Relaxed point defects in Bi2Si2O7 (C2/m)

Each is one defect in a periodic cell, named by the atoms that it adds and removes. Nearby atoms may have rearranged, and its site needn't be the most stable one. Unless it was free, the lattice is the bulk crystal's, which may come from another functional.

One O vacancy (Bi16O55Si16), relaxed in r2SCAN:
87
Lattice="5.4396 0 9.297 12.533 9.2706 9.312 -12.533 9.2706 -9.312" pbc="T T T"
Si -11.271 9.18 -7.441
O -7.786 7.753 -5.708
Bi -6.468 6.4 -4.42
O -4.657 8.074 -3.385
O -5.58 13.629 -3.377
Si -5.051 9.48 -2.661
O -6.66 9.46 -2.37
O -3.149 4.136 -2.323
O -3.158 13.386 -2.325
Si -4.745 13.555 -1.963
O -5.017 5.732 -1.27
O -4.258 9.474 -1.222
O -1.508 1.515 -1.065
O -1.507 10.765 -1.084
O -5.252 12.309 -1.023
Bi -3.331 7.454 -0.186
Bi -0.247 2.85 0.21
Bi -0.327 12.079 0.202
Bi -3.988 10.947 0.346
O -1.904 6.193 1.056
O 0.694 4.894 1.247
O -2.83 9.015 1.239
O 1.519 10.438 1.217
O -2.145 12.781 1.292
O 0.708 14.159 1.256
Si -2.36 4.943 2
Si 1.193 9.043 1.976
O -0.402 9.04 2.32
O 3.122 5.137 2.383
O 3.134 14.381 2.352
Si 1.519 4.922 2.664
Si -1.999 9.036 2.654
Si 1.528 14.204 2.666
O 1.252 3.461 3.32
O 2.029 18.399 3.334
O -1.529 4.882 3.416
O 2.038 9.057 3.381
O -2.37 10.435 3.388
O 1.262 12.799 3.424
O 1.057 6.148 3.645
O 1.069 15.468 3.603
Bi 2.923 1.811 4.53
Bi 2.902 11.068 4.506
Bi -0.626 12.124 4.456
Bi 2.55 16.767 4.737
Bi 2.554 7.48 4.774
Bi 6.093 6.435 4.879
O 4.37 3.093 5.725
O 0.738 10.761 5.701
O 4.352 12.349 5.696
O 3.422 0.216 5.91
O 4.155 5.766 5.944
O 7.838 8.083 5.875
O 3.417 9.467 5.889
O 6.965 13.647 5.885
O 4.132 15.011 5.903
Si 7.464 9.476 6.62
Si 3.873 13.594 6.647
Si 3.891 4.343 6.661
O 5.863 9.438 6.923
Si 4.28 0.218 7.31
Si 4.269 9.481 7.296
Si 7.781 13.585 7.308
O 3.916 8.085 8.047
O 8.291 9.483 8.037
O 4.7 4.383 8.096
O 7.54 5.705 8.09
O 4.702 13.652 8.063
O 3.934 17.373 8.073
O 7.312 12.327 8.234
Bi 5.665 6.422 9.096
Bi 5.646 15.669 9.105
Bi 9.203 7.475 9.16
Bi 8.741 11.073 9.43
O 6.98 17.092 10.3
O 10.611 6.181 10.372
O 7.002 7.749 10.359
O 9.689 9.064 10.552
O 10.442 12.797 10.568
Si 10.156 4.935 11.328
O 12.174 9.31 11.479
Si 10.593 9.123 11.921
O 10.998 4.89 12.74
O 10.176 10.488 12.694
O 10.35 7.826 12.867
Bi 11.889 12.096 13.744
O 13.26 10.765 14.99

One interstitial H atom (Bi16HO56Si16, charge +1), loosely relaxed in r2SCAN:
89
Lattice="5.4396 0 9.297 7.0934 9.2706 0.015 -7.0934 9.2706 -0.015" pbc="T T T"
Bi -3.493 11.1 0.02
Bi -3.571 7.49 0.063
Bi 3.537 7.462 0.081
Bi 3.509 11.047 0.093
O -1.87 3.303 1.044
O 0.718 4.678 1.113
O -1.849 6.031 1.094
O -1.892 12.548 1.072
O -1.838 15.287 1.078
O 1.432 17.301 1.145
O 1.424 7.896 1.224
O 1.435 10.587 1.205
O 0.734 13.913 1.175
O -2.854 9.294 1.278
O 4.278 9.265 1.291
O 1.361 1.427 1.492
Si -2.255 4.656 1.873
Si -2.261 13.926 1.867
O 3.203 4.708 2.036
Si 1.096 9.251 2.067
O 3.212 13.926 2.106
Si 8.179 9.205 2.193
H 1.352 2.224 2.257
Si 1.629 4.654 2.484
O -0.486 9.253 2.516
O 6.611 9.152 2.632
Si 1.632 13.932 2.564
Si -2.112 9.254 2.739
Si 4.978 9.235 2.767
O 1.341 3.189 3.184
O -1.515 4.616 3.334
O -1.542 13.907 3.335
O 1.299 12.599 3.433
O 1.306 15.291 3.4
O 1.295 5.882 3.471
O -2.518 7.88 3.521
O 4.546 7.873 3.545
O 9.102 9.211 3.545
O 1.993 9.261 3.455
O -2.495 10.612 3.56
O 4.623 10.62 3.551
Bi -0.789 6.427 4.543
Bi -0.776 12.118 4.537
Bi 6.282 6.449 4.561
Bi 6.253 12.084 4.597
Bi 2.664 7.453 4.739
Bi 2.664 11.054 4.701
Bi 2.749 1.761 4.811
Bi 2.691 16.696 4.765
O 4.372 5.996 5.744
O 4.406 3.248 5.765
O -0.091 4.614 5.811
O 0.584 7.938 5.85
O 0.622 10.621 5.828
O 4.413 12.511 5.767
O -0.095 13.92 5.809
O 4.425 15.246 5.751
O 7.671 7.925 5.862
O 3.412 9.271 5.913
O 7.693 10.609 5.865
O 10.526 9.267 5.955
Si 3.985 4.627 6.528
Si 4.019 13.89 6.554
O 2.369 4.585 6.748
Si 0.285 9.288 6.699
Si 7.364 9.268 6.724
O 2.392 13.902 6.736
Si 0.789 4.621 7.211
O -1.293 9.324 7.166
O 5.781 9.295 7.184
Si 0.809 13.918 7.196
Si 4.155 9.289 7.367
Si 11.276 9.284 7.411
O 4.737 4.646 7.986
O 4.759 13.9 8.011
O 0.488 5.968 8.064
O 7.588 5.984 8.079
O 1.169 9.297 8.098
O 8.265 9.261 8.113
O 3.753 10.672 8.149
O 0.489 12.574 8.054
O 7.549 12.558 8.099
O 3.764 1.391 8.165
O 3.756 7.938 8.181
O 3.794 17.183 8.18
Bi 5.419 2.892 9.1
Bi 5.49 6.493 9.19
Bi 5.519 12.115 9.225
Bi 5.49 15.718 9.18

One interstitial H atom (Bi16HO56Si16, charge -1), loosely relaxed in r2SCAN:
89
Lattice="5.4396 0 9.297 7.0934 9.2706 0.015 -7.0934 9.2706 -0.015" pbc="T T T"
Bi -3.65 11.104 0.078
Bi 3.421 11.083 0.146
Bi -0.087 12.182 0.105
Bi -0.136 2.878 0.154
O 5.051 6.132 1.01
O 1.635 17.126 1.007
O -1.906 6.195 1.103
O 1.548 7.811 1.051
O 1.498 1.256 1.167
O 0.684 4.84 1.245
O 4.217 9.104 1.237
O -2.842 9.182 1.239
O 1.464 10.505 1.234
O -2.009 12.71 1.187
O 4.976 12.787 1.172
O 0.714 14.039 1.189
Si 4.728 4.842 1.942
Si 1.194 18.396 1.926
Si -2.362 4.889 1.989
Si 1.161 9.096 1.981
O 3.129 4.842 2.298
O 6.682 9.014 2.258
O 3.13 14.352 2.299
O -0.43 9.018 2.356
Si 5.09 9.095 2.628
Si 1.529 14.162 2.6
Si 1.53 4.843 2.658
Si -2.036 9.126 2.67
O 1.174 3.441 3.401
O -1.55 4.768 3.4
O 5.572 4.84 3.356
O 2.036 9.102 3.371
O -2.339 10.526 3.43
O 4.787 10.503 3.377
O 1.285 12.791 3.435
O 2.002 18.452 3.356
O 1.076 15.468 3.487
O 1.211 6.133 3.591
O 4.697 7.809 3.554
O -2.478 7.855 3.588
Bi -0.7 12.15 4.433
Bi 2.81 1.835 4.515
Bi 2.833 11.082 4.461
Bi 6.342 12.183 4.497
Bi 2.569 16.774 4.716
Bi 6.152 6.459 4.756
Bi 2.592 7.475 4.764
Bi -1.007 6.499 4.972
O 4.406 3.133 5.694
O 0.761 10.811 5.686
O 7.873 10.787 5.704
O 4.271 12.373 5.723
O 3.996 15.02 5.703
O 4.225 5.823 5.834
O 0.666 8.136 5.792
O 3.402 0.192 5.888
O 7.729 8.107 5.867
O 3.419 9.477 5.862
O -0.128 13.759 5.852
O 6.948 13.804 5.943
Si 3.95 4.419 6.592
Si 0.354 9.517 6.596
Si 7.446 9.514 6.626
Si 3.825 13.679 6.59
O 2.34 4.232 6.839
O -1.247 9.623 6.941
H 5.844 16.181 6.949
O 5.846 9.646 6.958
O 2.262 13.5 7.036
Si 4.243 0.246 7.295
Si 4.244 9.513 7.28
Si 0.654 13.688 7.291
Si 7.871 13.682 7.306
O 4.727 4.487 8.034
O 3.958 8.106 8.039
O 1.201 9.462 8
O 8.278 9.477 8.041
O 4.744 13.804 7.955
O 7.476 5.82 8.067
O 3.929 17.405 8.095
O 3.835 1.541 8.203
O 0.609 5.754 8.176
O 3.815 10.787 8.2
O 0.198 12.404 8.19
O 7.427 12.377 8.175
Bi 5.607 15.768 8.913
Bi 5.544 6.459 9.14
Bi 9.1 7.476 9.143
Bi 2.028 7.502 9.178

One interstitial H atom (Bi16HO56Si16, atomic moments summing to 0.7 μB), loosely relaxed in r2SCAN:
89
Lattice="5.4396 0 9.297 7.0934 9.2706 0.015 -7.0934 9.2706 -0.015" pbc="T T T"
Bi -3.688 11.087 0.103
Bi 3.404 11.089 0.134
Bi -0.147 12.139 0.13
Bi -0.153 2.867 0.152
O -1.923 6.186 1.035
O 5.16 6.179 1.037
O 1.559 7.797 1.037
O 1.564 17.074 1.034
O 1.501 1.22 1.186
O 0.689 4.862 1.226
O -2.864 9.125 1.231
O 4.223 9.116 1.248
O 1.49 10.49 1.194
O -2.079 12.762 1.196
O 4.994 12.771 1.204
O 0.692 14.114 1.225
Si -2.367 4.904 1.949
Si 4.73 4.899 1.964
Si 1.177 9.091 1.955
Si 1.179 18.368 1.954
O 3.129 5.044 2.3
O -0.422 9.034 2.304
O 6.673 9.035 2.311
O 3.129 14.344 2.299
Si 1.529 4.9 2.638
Si -2.022 9.098 2.64
Si 1.532 14.175 2.638
Si 5.073 9.093 2.654
O 1.243 3.493 3.391
O -1.529 4.844 3.362
O 5.569 4.861 3.376
O 2.03 9.113 3.359
O -2.342 10.492 3.409
O 4.761 10.492 3.415
O 1.265 12.772 3.399
O 2.024 18.394 3.362
O 1.099 6.179 3.566
O -2.411 7.803 3.557
O 4.688 7.797 3.569
O 1.091 15.457 3.554
Bi -0.685 12.137 4.435
Bi 2.848 1.817 4.488
Bi 2.848 11.086 4.473
Bi 6.402 12.14 4.473
Bi -0.985 6.459 4.79
Bi 6.116 6.451 4.803
Bi 2.579 7.51 4.769
Bi 2.57 16.773 4.765
O 4.359 3.13 5.68
O 0.746 10.814 5.682
O 7.833 10.787 5.693
O 4.334 12.378 5.703
O 0.675 8.131 5.808
O 4.117 15.048 5.782
O 3.398 0.208 5.891
O 4.183 5.814 5.851
O 7.763 8.097 5.857
O 3.406 9.476 5.877
O -0.132 13.734 5.861
O 6.952 13.747 5.896
Si 3.91 4.405 6.604
Si 0.352 9.517 6.592
Si 7.446 9.498 6.615
Si 3.886 13.671 6.602
O 2.307 4.228 6.91
H -1.24 7.043 6.942
O -1.248 9.599 6.939
O 5.846 9.563 6.955
O 2.295 13.5 6.968
Si 4.245 0.248 7.297
Si 4.245 9.498 7.289
Si 0.693 13.677 7.28
Si 7.811 13.67 7.298
O 4.732 4.462 8.024
O 7.516 5.816 8.05
O 3.926 8.098 8.047
O 1.202 9.478 7.997
O 8.29 9.476 8.026
O 4.741 13.746 8.006
O 0.49 5.776 8.106
O 3.921 17.403 8.081
O 3.851 1.545 8.206
O 3.857 10.789 8.21
O 0.245 12.403 8.204
O 7.361 12.378 8.195
Bi 5.579 6.452 9.094
Bi 2.029 7.502 9.125
Bi 9.113 7.51 9.137
Bi 5.587 15.73 9.095
